Relaxed structures: amorphous SiO2/HfO2 with an oxide layer of 75% Bi and 25% Th

Each slab has the added oxide between SiO2 below and HfO2 above. Learned potentials melted, quenched and relaxed it. DFT then relaxed only its middle, for up to 12 steps.

A slab (Bi6Hf24O109Si24Th2), relaxed in r2SCAN:
165
Lattice="10.5 0 0 0 10.5 0 0 0 30" pbc="T T F"
O 7.79 6.24 5.389
O 4.939 6.402 5.441
O 10.41 6.859 5.38
O 6.233 4.165 5.615
O 9.533 4.225 5.72
O 2.525 7.428 5.764
O 0.733 9.463 5.751
O 2.498 0.951 5.93
Si 6.339 5.727 5.945
O 10.414 1.648 6.036
O 7.831 2.153 6.011
Si 9.263 5.832 5.972
Si 0.988 7.881 6.1
O 5.089 1.95 6.173
Si 1.001 0.464 6.378
Si 9.294 2.764 6.445
Si 6.422 2.822 6.482
Si 3.802 6.824 6.557
Si 3.625 1.691 6.841
O 2.949 3.075 7.328
O 4.55 7.909 7.522
O 3.467 5.588 7.59
O 6.349 5.993 7.551
O 9.305 6.053 7.596
O 0.857 7.606 7.702
O 1.061 4.887 7.939
O 0.977 0.293 7.983
O 7.126 8.416 8.026
O 3.947 0.714 8.075
O 9.174 3.035 8.069
O 6.599 3.22 8.069
Si 2.572 4.368 8.202
Si 0.24 6.236 8.332
Si 5.906 7.375 8.257
O 9.079 9.995 8.715
O 6.504 0.295 8.82
Si 7.905 3.385 9.046
Si 7.565 9.588 9.045
Si 4.998 0.675 9.299
Si 0.069 10.368 9.297
O 3.146 4.227 9.698
O 7.907 4.831 9.81
O 5.626 7.242 9.849
O 10.46 6.223 9.881
O 4.937 2.155 10.026
O 10.493 1.262 10.172
O 7.8 2.338 10.325
O 0.561 9.117 10.263
O 4.574 10.002 10.283
O 2.446 1.916 10.555
Si 3.674 2.991 10.597
O 7.446 9.009 10.576
Si 0.94 2.251 11.033
O 0.712 3.898 11.008
Si 6.397 7.88 11.13
Si 0.173 5.44 11.273
Si 7.802 5.19 11.405
O 2.778 8.238 11.415
Si 1.179 8.309 11.601
O 7.203 6.625 11.769
Si 7.441 2.451 11.92
O 9.287 5.195 12.042
O 0.915 6.684 12.031
O 3.903 3.477 12.11
O 6.974 4.01 12.15
Bi 3.908 9.731 12.185
O 5.546 8.449 12.388
O 0.921 1.776 12.577
O 6.347 1.527 12.677
O 8.822 2.172 12.73
O 0.722 9.214 12.858
Si 10.175 1.997 13.59
Th 4.362 2.465 14.006
O 0.06 3.403 14.297
Bi 7.192 10.445 14.475
O 10 0.768 14.596
O 5.158 0.468 14.679
O 2.967 8.597 14.838
Bi 2.733 5.558 14.87
Bi 0.912 9.582 14.924
O 2.455 0.724 15.123
O 5.725 3.68 15.215
O 2.838 3.471 15.441
O 0.745 5.714 15.428
Si 10.337 4.359 15.576
O 8.776 4.637 15.792
Bi 6.037 6.693 15.804
O 6.046 8.828 15.762
Hf 4.06 9.809 15.943
O 7.411 1.196 16.116
O 3.974 6.218 16.532
Th 7.247 3.294 16.71
Hf 1.997 1.912 16.864
O 0.386 3.522 16.885
O 0.816 0.454 17.407
O 3.655 0.822 17.424
O 6.991 5.966 17.524
O 4.053 8.715 17.572
Hf 3.207 7.045 18.342
O 1.635 5.865 18.381
O 2.071 3.036 18.686
O 8.933 3.59 18.808
O 6.207 3.707 18.767
Hf 0.462 4.414 18.804
O 9.341 8.778 18.84
O 2.135 8.681 18.991
Bi 7.701 10.386 19.02
O 5.755 9.497 19.172
Hf 0.557 9.935 19.219
Hf 3.745 10.121 19.246
Hf 7.636 5.253 19.32
O 9.593 5.939 19.609
O 4.604 6.729 19.639
O 9.739 0.915 19.807
O 4.335 1.481 20.035
O 2.02 0.585 20.062
O 7.257 1.504 20.435
Hf 5.685 2.837 20.517
O 7.308 6.738 20.54
Hf 2.492 2.455 20.555
Hf 9.042 2.528 20.604
Hf 9.214 7.759 20.582
Hf 5.701 8.065 20.606
O 0.503 3.537 20.76
O 7.488 4.004 21.047
O 0.239 9.001 21.044
O 7.63 9.18 20.951
O 3.958 3.819 21.051
O 4.082 9.217 21.061
O 2.222 2.674 22.689
O 5.72 2.673 22.689
O 9.22 2.673 22.69
O 2.219 7.923 22.69
O 5.721 7.923 22.692
O 9.22 7.923 22.692
O 2.224 5.199 22.882
O 5.72 5.198 22.885
O 9.222 5.197 22.888
O 2.222 10.449 22.885
O 5.723 10.448 22.884
O 9.22 10.447 22.889
Hf 0.472 4.085 23.173
Hf 3.972 4.084 23.174
Hf 7.47 4.085 23.174
Hf 0.471 9.334 23.176
Hf 3.971 9.335 23.174
Hf 7.471 9.334 23.178
Hf 2.223 1.421 24.272
Hf 5.722 1.419 24.272
Hf 9.221 1.42 24.274
Hf 2.223 6.669 24.272
Hf 5.721 6.669 24.274
Hf 9.222 6.669 24.274
O 0.472 2.711 24.643
O 3.971 2.712 24.645
O 7.467 2.711 24.644
O 0.471 7.959 24.647
O 3.967 7.962 24.644
O 7.471 7.962 24.65
O 0.472 0.272 24.699
O 3.973 0.272 24.698
O 7.47 0.272 24.703
O 0.474 5.519 24.698
O 3.972 5.521 24.701
O 7.47 5.522 24.698

A slab (Bi6Hf24O109Si24Th2), relaxed in r2SCAN:
165
Lattice="10.5 0 0 0 10.5 0 0 0 30" pbc="T T F"
O 7.074 5.351 5.408
O 8.519 3.264 5.479
O 4.987 6.878 5.568
O 9.658 9.838 5.6
O 0.181 1.954 5.748
O 5.812 2.971 5.846
O 0.359 4.674 5.76
O 2.232 6.563 5.838
O 10.15 7.222 5.771
O 7.643 7.976 5.849
O 3.707 4.437 5.883
Si 7.146 3.866 6.077
Si 6.57 6.749 6.059
Si 9.993 3.36 6.171
Si 3.713 6.039 6.231
Si 0.732 6.16 6.34
Si 9.18 8.419 6.276
Si 0.029 0.477 6.399
O 3.584 1.677 6.491
Si 4.358 3.107 6.58
O 1.559 10.446 6.608
Si 2.772 0.63 7.45
O 6.54 6.491 7.647
O 7.267 3.893 7.701
O 9.779 0.637 7.844
O 9.819 3.483 7.782
O 3.912 6.239 7.835
O 9.44 8.628 7.895
O 0.684 6.24 7.97
O 3.672 9.899 8.051
O 4.418 3.445 8.15
O 2.139 1.494 8.678
Si 8.556 4.02 8.656
Si 5.299 6.483 8.659
Si 9.726 9.904 8.92
O 8.817 5.601 8.979
Si 10.437 5.793 9.367
O 4.767 7.884 9.409
Si 4.366 9.463 9.474
Si 4.741 3.857 9.709
O 5.377 5.354 9.762
O 0.625 10.053 9.782
O 0.756 4.472 9.881
O 5.843 10.024 9.912
Si 1.842 0.638 10.04
O 8.39 3.166 9.996
O 8.506 10.032 9.99
O 3.307 3.719 10.39
O 3.176 10.186 10.454
O 10.014 6.771 10.638
O 7.416 7.785 10.611
O 5.889 3.166 10.668
Si 7.161 9.411 10.706
Si 1.759 3.592 10.875
O 1.525 1.912 11.004
Si 7.389 3.635 11.193
Si 8.44 6.692 11.317
O 7.68 5.235 11.406
O 1.64 4.252 12.292
O 6.931 9.834 12.253
O 7.757 2.839 12.528
O 8.71 7.167 12.83
O 10.266 1.925 13.328
Bi 10.421 8.175 13.404
Bi 3.295 0.827 13.563
Si 8.712 2.192 13.689
Si 6.657 10.394 13.783
O 5.39 0.937 13.9
O 8 0.767 14.123
O 0.873 6.423 14.057
Bi 0.99 3.604 14.219
O 3 2.693 14.305
Bi 4.537 5.096 14.721
O 6.374 9.227 14.853
O 8.761 3.137 15.012
O 9.715 8.448 15.277
O 2.68 0.073 15.412
Si 1.616 6.539 15.499
O 2.421 7.947 15.456
O 2.613 5.255 15.65
O 5.05 6.794 15.709
O 5.452 4.044 16.259
Si 2.609 9.283 16.367
Hf 6.138 8.155 16.541
Bi 9.454 1.715 16.56
O 0.699 3.013 16.557
Bi 5.37 2.001 16.728
O 0.536 6.385 16.711
O 7.595 6.642 16.763
Hf 9.302 7.62 16.998
O 7.378 2.229 17.084
O 4.052 9.194 17.184
O 7.886 9.241 17.176
O 1.323 9.295 17.364
Th 7.494 4.428 18.129
Th 0.852 4.393 18.286
O 9.386 3.09 18.395
O 5.526 3.037 18.669
O 2.75 3.128 18.741
O 9.359 5.853 18.664
O 6.002 8.409 18.734
O 5.993 0.461 18.907
O 9.462 0.518 18.931
O 5.793 5.683 18.937
O 2.679 5.805 18.871
O 9.566 8.452 18.904
O 2.552 0.333 19.06
Hf 7.741 9.712 19.154
Hf 4.34 9.783 19.193
Hf 0.687 9.867 19.191
Hf 4.176 4.444 19.374
Hf 9.398 2.03 20.343
O 0.691 3.025 20.297
O 7.637 3.098 20.27
Hf 2.453 1.908 20.412
Hf 5.987 1.909 20.446
Hf 9.417 6.95 20.404
Hf 6.017 7.074 20.403
O 4.08 8.224 20.372
O 1.073 8.351 20.357
Hf 2.442 6.949 20.508
O 7.713 8.302 20.591
O 4.303 0.518 20.885
O 0.711 0.58 20.892
O 7.71 0.586 20.866
O 4.214 3.07 20.853
O 0.669 5.835 20.86
O 7.724 5.841 20.862
O 4.241 5.771 20.967
O 5.973 1.711 22.55
O 5.972 6.962 22.547
O 9.473 6.963 22.547
O 2.468 1.715 22.55
O 9.47 1.714 22.553
O 2.467 6.965 22.552
O 2.471 4.436 22.747
O 5.971 4.434 22.74
O 9.472 4.434 22.749
O 2.47 9.687 22.749
O 5.972 9.683 22.743
O 9.47 9.686 22.744
Hf 0.719 0.301 23.036
Hf 4.221 0.299 23.032
Hf 7.721 0.301 23.034
Hf 4.221 5.55 23.031
Hf 7.721 5.549 23.03
Hf 0.721 5.551 23.035
Hf 2.471 2.963 24.136
Hf 5.971 2.964 24.133
Hf 9.47 2.963 24.139
Hf 2.47 8.214 24.137
Hf 5.971 8.212 24.133
Hf 9.47 8.212 24.133
O 0.72 1.669 24.51
O 4.22 1.667 24.505
O 7.721 1.668 24.509
O 0.718 6.918 24.51
O 4.223 6.916 24.505
O 7.722 6.918 24.503
O 0.721 4.111 24.563
O 4.222 4.109 24.558
O 7.717 4.111 24.56
O 0.718 9.361 24.561
O 4.221 9.358 24.559
O 7.719 9.36 24.56

A slab (Bi6Hf24O109Si24Th2), relaxed in r2SCAN:
165
Lattice="10.5 0 0 0 10.5 0 0 0 30" pbc="T T F"
O 1.726 0.815 5.479
O 8.563 4.352 5.532
O 8.873 7.211 5.612
O 9.904 9.843 5.6
O 4.494 1.259 5.677
O 7.326 1.817 5.803
O 9.898 2.016 5.837
O 2.766 3.223 5.86
Si 0.227 0.651 6.141
O 5.592 3.574 6.084
O 6.58 5.995 6.141
Si 2.967 1.622 6.171
Si 8.563 2.838 6.218
Si 8.208 5.837 6.188
Si 5.797 2.002 6.345
O 1.761 5.754 6.364
Si 9.53 8.482 6.427
Si 2.728 4.519 6.813
Si 5.654 4.928 6.949
O 0.451 7.987 6.981
O 4.114 5.325 7.075
Si 1.43 6.865 7.516
O 8.553 8.902 7.641
O 0.432 0.506 7.756
O 2.876 1.287 7.765
O 8.455 3.114 7.832
O 8.64 5.703 7.759
O 5.712 1.647 7.916
O 2.737 7.598 8.146
O 2.188 3.916 8.229
O 6.353 4.644 8.396
Si 7.969 4.474 8.606
Si 1.719 0.686 8.74
O 0.811 6.047 8.768
Si 8.082 9.222 9.138
O 6.681 10.021 9.059
Si 6.005 0.947 9.324
O 2.145 9.771 9.343
Si 1.57 4.789 9.453
Si 2.817 8.356 9.602
O 7.78 7.817 9.92
O 7.097 1.902 10.02
O 9.226 9.987 9.98
O 1.362 1.557 10.071
O 8.365 4.553 10.149
O 4.324 8.495 10.187
O 4.756 0.867 10.334
O 0.454 4.087 10.303
O 2.728 5.179 10.52
O 2.03 7.602 10.829
O 9.384 2.389 11.105
Si 9.605 3.991 11.116
Bi 5.599 4.592 11.319
Si 7.907 1.872 11.409
Si 7.63 7.743 11.541
Si 9.338 9.971 11.616
Si 1.313 1.191 11.676
O 4.203 3.077 11.715
Si 2.624 6.342 11.686
Si 4.27 1.46 11.793
Si 4.695 8.201 11.767
O 4.298 6.54 11.883
O 6.259 8.507 11.942
O 0.329 10.419 11.981
O 8.107 0.437 12.106
O 2.827 0.777 12.055
O 7.474 6.27 12.11
O 8.931 8.505 12.174
O 7.141 2.988 12.284
O 9.579 4.657 12.551
O 0.912 2.324 12.777
O 3.81 8.768 12.926
O 5.217 1.094 13.049
O 1.931 6.015 13.072
O 5.87 4.726 13.421
Hf 8.148 5.335 13.803
Hf 6.185 2.529 14.094
Si 0.48 2.039 14.34
O 9.467 1.534 14.568
O 7.867 3.657 14.846
O 9.435 6.443 14.848
Bi 3.235 9.728 14.837
O 1.312 8.412 14.928
O 1.47 0.91 15.003
Bi 1.049 6.329 15.056
Bi 4.926 5.556 15.159
O 4.873 3.423 15.278
O 6.875 6.245 15.309
O 0.851 3.276 15.37
O 6.603 1.421 15.703
Bi 10.48 9.718 16.288
Bi 8.443 2.364 16.423
O 3.789 8.37 16.424
O 3.584 1.036 16.464
Hf 1.914 2.205 16.817
Hf 8.182 7.003 16.83
O 8.567 8.87 16.82
Hf 5.039 2.216 17.091
O 3.513 3.586 17.349
O 6.721 3.36 17.487
O 0.78 0.842 17.723
O 9.797 6.366 17.723
O 1.104 8.796 17.925
O 6.809 6.757 18.181
Hf 3.103 8.424 18.267
O 1.27 3.395 18.392
O 2.377 6.445 18.375
O 6.588 10.305 18.638
Hf 2.905 4.676 18.99
O 3.159 10.314 19.04
O 4.899 1.908 19.077
O 8.977 3.657 19.376
O 4.735 5.162 19.598
Th 0.256 6.962 19.644
O 4.642 8.371 19.585
Th 6.745 3.443 19.736
O 9.743 8.991 19.722
Hf 0.97 10.35 19.672
O 9.705 1.08 19.834
Hf 8.154 10.202 19.922
Hf 5.071 10.496 19.88
Hf 0.164 2.971 20.037
Hf 5.959 6.862 19.954
O 1.744 8.51 20.432
O 1.658 1.561 20.538
O 1.479 4.901 20.455
O 6.986 1.313 20.609
O 7.205 5.376 20.614
O 7.09 8.56 20.584
O 0.416 3.3 22.154
O 5.666 3.3 22.16
O 0.414 6.801 22.155
O 5.664 6.802 22.16
O 0.414 10.299 22.155
O 5.663 10.301 22.161
O 2.945 3.301 22.354
O 8.193 3.301 22.358
O 2.943 6.8 22.354
O 8.191 6.803 22.358
O 2.942 10.301 22.355
O 8.191 10.302 22.358
Hf 1.831 1.551 22.638
Hf 7.08 1.552 22.646
Hf 1.832 5.049 22.639
Hf 7.082 5.051 22.644
Hf 1.83 8.55 22.639
Hf 7.078 8.552 22.648
Hf 4.417 3.299 23.744
Hf 9.669 3.3 23.742
Hf 4.415 6.799 23.745
Hf 9.667 6.801 23.742
Hf 4.414 10.3 23.745
Hf 9.667 10.3 23.742
O 0.462 1.551 24.11
O 5.711 1.55 24.117
O 0.463 5.048 24.11
O 5.712 5.05 24.115
O 0.462 8.551 24.113
O 5.71 8.55 24.12
O 3.27 1.551 24.168
O 8.522 1.552 24.171
O 3.271 5.05 24.169
O 8.523 5.053 24.17
O 3.269 8.55 24.166
O 8.522 8.553 24.171

A slab (Bi6Hf24O109Si24Th2), relaxed in r2SCAN:
165
Lattice="10.5 0 0 0 10.5 0 0 0 30" pbc="T T F"
O 9.453 1.031 5.434
O 2.692 1.472 5.447
O 0.976 9.902 5.426
O 9.105 8.671 5.633
O 3.424 9.337 5.619
O 3.265 4.152 5.669
O 4.354 6.725 5.692
O 8.498 3.562 5.816
Si 9.963 10.041 5.946
Si 2.359 10.477 6.041
O 0.69 3.065 6.064
O 5.934 4.643 6.104
Si 9.647 2.476 6.229
Si 2.338 2.895 6.197
O 8.193 6.123 6.16
Si 4.397 5.188 6.307
Si 4.208 8.184 6.439
Si 7.524 4.675 6.544
O 5.645 8.907 6.718
Si 8.807 7.499 6.766
O 10.143 7.243 7.629
O 9.979 10.101 7.568
O 2.252 0.192 7.673
O 9.347 2.107 7.792
O 2.799 2.696 7.753
O 3.351 7.867 7.792
O 7.481 0.161 7.92
O 3.961 5.355 7.875
O 7.769 8.031 7.873
Si 6.704 9.219 7.903
O 7.533 4.379 8.13
Si 9.003 0.622 8.349
Si 2.952 1.328 8.618
Si 3.072 6.487 8.628
O 1.5 6.109 8.761
O 4.458 0.77 8.882
Si 0.195 6.944 9.066
O 5.891 9.085 9.296
Si 7.556 4.329 9.788
O 0.238 8.344 9.879
O 9.079 0.528 9.975
O 2.165 1.469 9.997
O 9.959 5.869 9.981
Si 4.904 10.164 9.974
O 8.864 3.418 10.238
O 3.495 6.779 10.165
O 6.133 3.776 10.339
O 7.659 5.71 10.731
O 3.659 9.386 10.655
O 5.704 0.571 10.996
O 3.75 3.254 11.208
O 1.107 3.344 11.343
Si 3.294 7.938 11.283
Si 2.417 2.332 11.354
Si 9.139 5.967 11.367
Si 9.983 3.355 11.462
Si 0.24 8.419 11.499
Si 9.151 0.535 11.598
Si 5.234 3.672 11.703
O 1.765 8.028 11.893
O 10.225 9.866 12.027
O 9.608 7.357 12.075
O 9.704 1.937 12.188
O 9.602 4.712 12.308
O 7.769 0.369 12.43
O 4.338 7.603 12.446
Si 6.211 0.89 12.473
O 2.696 1.294 12.54
O 5.995 2.527 12.632
O 5.027 5.01 12.624
Si 4.867 6.453 13.461
O 5.354 0.088 13.553
O 6.362 6.8 13.973
Hf 3.481 0.445 14.206
O 2.268 9.184 14.601
O 3.831 6.411 14.718
O 1.632 1.318 14.965
O 4.164 2.1 15.123
Bi 0.465 10.14 15.136
Bi 4.979 4.045 15.487
Bi 1.381 4.975 15.776
Bi 7.308 7.252 15.778
O 8.227 5.398 15.944
O 3.879 10.202 16.312
O 3.149 4.155 16.544
Th 3.33 8.075 16.607
Bi 2.78 1.731 16.922
O 5.629 6.831 16.928
O 0.407 3.578 16.993
O 1.414 6.738 16.978
O 6.144 3.349 17.069
O 0.982 10.28 17.122
Th 8.463 3.714 17.283
O 9.569 2.083 18.648
O 4.466 8.321 18.685
O 4.362 1.798 18.75
O 9.764 5.072 18.8
O 9.928 8.483 18.835
O 7.099 1.818 18.905
O 7.201 4.976 18.882
O 4.613 5.068 18.934
O 7.187 8.344 18.855
O 1.964 8.502 18.873
Bi 5.849 10.346 18.921
O 1.656 1.572 19.093
O 1.819 5.039 19.073
Hf 5.81 6.766 19.139
Hf 0.643 10.144 19.125
Hf 5.704 3.35 19.242
Hf 0.621 6.787 19.16
Hf 0.567 3.386 19.3
Hf 8.442 1.667 20.412
Hf 8.486 8.563 20.367
O 9.578 10.434 20.384
Hf 3.18 1.581 20.484
Hf 3.254 5.075 20.492
Hf 8.474 5.129 20.52
Hf 3.265 8.53 20.462
O 4.336 10.316 20.488
O 4.404 6.834 20.712
O 9.646 6.812 20.655
O 4.336 3.298 20.776
O 9.635 3.392 20.782
O 7.105 10.326 20.798
O 1.842 3.306 20.943
O 7.047 3.373 20.917
O 7.083 6.764 20.874
O 1.831 6.864 20.869
O 1.828 10.225 20.87
O 2.973 1.574 22.573
O 8.223 1.574 22.574
O 2.972 5.068 22.57
O 8.222 5.07 22.575
O 2.971 8.573 22.568
O 8.22 8.572 22.573
O 0.445 1.577 22.769
O 5.694 1.569 22.762
O 0.443 5.072 22.766
O 5.694 5.066 22.767
O 0.443 8.573 22.768
O 5.693 8.568 22.765
Hf 1.562 3.325 23.057
Hf 6.812 3.318 23.055
Hf 1.557 6.822 23.052
Hf 6.808 6.818 23.056
Hf 1.559 10.324 23.055
Hf 6.81 10.319 23.055
Hf 4.226 1.568 24.156
Hf 9.475 1.573 24.16
Hf 4.223 5.066 24.156
Hf 9.475 5.071 24.159
Hf 4.221 8.567 24.153
Hf 9.472 8.571 24.158
O 2.931 3.322 24.532
O 8.181 3.322 24.532
O 2.927 6.823 24.523
O 8.177 6.825 24.531
O 2.929 10.319 24.527
O 8.178 10.322 24.53
O 0.123 3.324 24.585
O 5.373 3.315 24.581
O 0.119 6.821 24.581
O 5.368 6.816 24.58
O 0.12 10.323 24.58
O 5.37 10.318 24.577

A slab (Bi6Hf24O109Si24Th2), relaxed in r2SCAN:
165
Lattice="10.5 0 0 0 10.5 0 0 0 30" pbc="T T F"
O 9.097 1.572 5.433
O 8.231 4.339 5.521
O 7.171 6.848 5.523
O 8.261 9.441 5.578
O 0.413 10.182 5.822
Si 9.341 0.075 6.084
Si 8.939 3.014 6.224
O 5.529 4.785 6.193
Si 7.1 5.345 6.203
Si 7.196 8.347 6.21
O 5.653 8.899 6.228
O 3.192 10.084 6.174
O 5.599 0.946 6.407
O 2.897 3.779 6.646
O 10.487 3.394 6.735
Si 4.717 10.113 6.794
Si 1.708 10.411 6.805
O 1.726 1.472 7.244
O 7.702 2.66 7.248
Si 1.526 3.075 7.309
Si 4.393 4.19 7.251
Si 6.295 1.896 7.545
O 9.164 0.213 7.701
O 7.702 8.119 7.74
O 7.541 5.536 7.763
O 5.116 2.912 7.947
O 1.435 9.415 8.062
O 4.487 10.1 8.403
O 4.138 5.215 8.484
O 6.744 0.899 8.737
Si 7.386 6.855 8.706
O 1.603 3.578 8.843
Si 8.28 0.438 9.022
O 5.848 6.997 9.205
Si 1.65 9.394 9.682
Si 4.707 5.98 9.762
O 8.92 1.67 9.871
O 8.223 9.642 9.953
Si 4.571 10.071 10.012
O 8.164 6.699 10.13
O 0.928 0.22 10.268
O 1.055 8.01 10.258
O 3.145 9.371 10.327
Si 1.511 3.966 10.371
O 0.933 5.46 10.464
O 3.394 6.675 10.473
O 4.501 1.052 10.666
O 5.247 4.781 10.724
O 5.776 9.303 10.779
Si 1.804 6.748 10.936
O 0.589 2.827 11.067
O 2.869 3.942 11.215
Si 7.314 9.622 11.303
Si 0.942 1.263 11.491
Si 7.791 6.881 11.741
Bi 8.519 2.169 11.841
Si 4.281 4.317 11.949
O 7.31 0.518 12.094
O 6.274 6.632 12.139
O 2.409 1.302 12.208
Si 4.05 1.429 12.171
O 8.005 8.449 12.169
O 10.232 1.031 12.542
O 4.704 2.868 12.539
O 1.75 6.803 12.543
O 8.744 5.891 12.59
O 4.149 5.351 13.144
O 4.631 0.481 13.33
Bi 4.692 7.363 13.35
Si 9.163 5.552 14.14
Si 1.496 6.464 14.124
Bi 1.077 3.009 14.162
O 9.645 3.994 14.168
O 10.398 6.604 14.465
O 1.839 4.93 14.578
O 2.435 7.462 14.936
Si 4.64 0.749 14.952
O 7.981 5.806 15.211
O 3.322 1.594 15.349
O 5.328 7.023 15.306
O 4.806 9.762 15.584
O 5.964 1.484 15.664
O 7.529 9.073 15.759
O 1.033 2.627 16.182
Hf 6.985 7.158 16.442
Bi 9.509 9.399 16.492
Bi 6.514 3.683 16.642
O 2.167 9.79 16.691
Th 3.529 8.073 16.902
Hf 6.332 10.34 17.016
Bi 1.279 4.691 17.064
O 3.302 5.646 17.051
O 8.417 0.596 17.18
Hf 2.455 1.189 17.198
O 8.88 7.555 17.443
O 5.825 8.431 17.671
O 4.325 0.482 17.85
O 6.204 5.896 17.882
O 7.936 3.223 18.095
O 0.694 0.813 18.157
O 2.644 3.364 18.206
O 5.424 3.352 18.458
O 1.258 6.914 18.57
Hf 9.407 1.808 18.687
O 0.082 3.525 18.708
Hf 4.104 4.903 18.738
O 6.455 0.1 19.009
O 4.097 6.973 19.23
Th 9.537 6.673 19.538
O 9.465 10.264 19.502
Hf 4.413 0.168 19.843
O 2.766 9.201 19.761
O 2.644 1.334 19.89
Hf 6.134 6.982 19.882
Hf 6.843 3.458 20.033
O 7.784 5.314 19.976
Hf 1.05 10.392 20.017
Hf 1.531 3.321 20.086
O 7.839 8.154 20.052
O 2.717 5.033 20.187
Hf 2.254 7.152 20.224
O 8.075 1.846 20.278
Hf 7.708 10.175 20.405
O 5.383 5.099 20.54
O 0.21 1.741 20.622
O 0.406 8.442 20.621
O 5.391 8.839 20.643
O 5.344 1.761 20.674
O 0.245 5.205 20.673
O 1.452 3.428 22.232
O 6.702 3.422 22.238
O 1.452 6.926 22.236
O 6.701 6.926 22.237
O 1.45 10.424 22.231
O 6.702 10.432 22.238
O 4.174 3.425 22.431
O 9.424 3.427 22.429
O 4.175 6.925 22.431
O 9.423 6.927 22.43
O 4.174 10.427 22.427
O 9.423 10.426 22.427
Hf 0.038 1.677 22.713
Hf 5.292 1.676 22.723
Hf 0.04 5.177 22.719
Hf 5.289 5.175 22.721
Hf 0.039 8.676 22.717
Hf 5.289 8.678 22.718
Hf 2.702 3.424 23.819
Hf 7.955 3.425 23.822
Hf 2.703 6.925 23.82
Hf 7.954 6.926 23.821
Hf 2.702 10.425 23.817
Hf 7.955 10.426 23.821
O 1.408 1.677 24.186
O 3.85 1.674 24.245
O 6.659 1.679 24.201
O 9.103 1.675 24.242
O 1.408 5.176 24.194
O 3.85 5.174 24.245
O 6.659 5.177 24.194
O 9.101 5.176 24.245
O 1.409 8.68 24.192
O 3.849 8.675 24.242
O 6.659 8.68 24.192
O 9.101 8.676 24.245
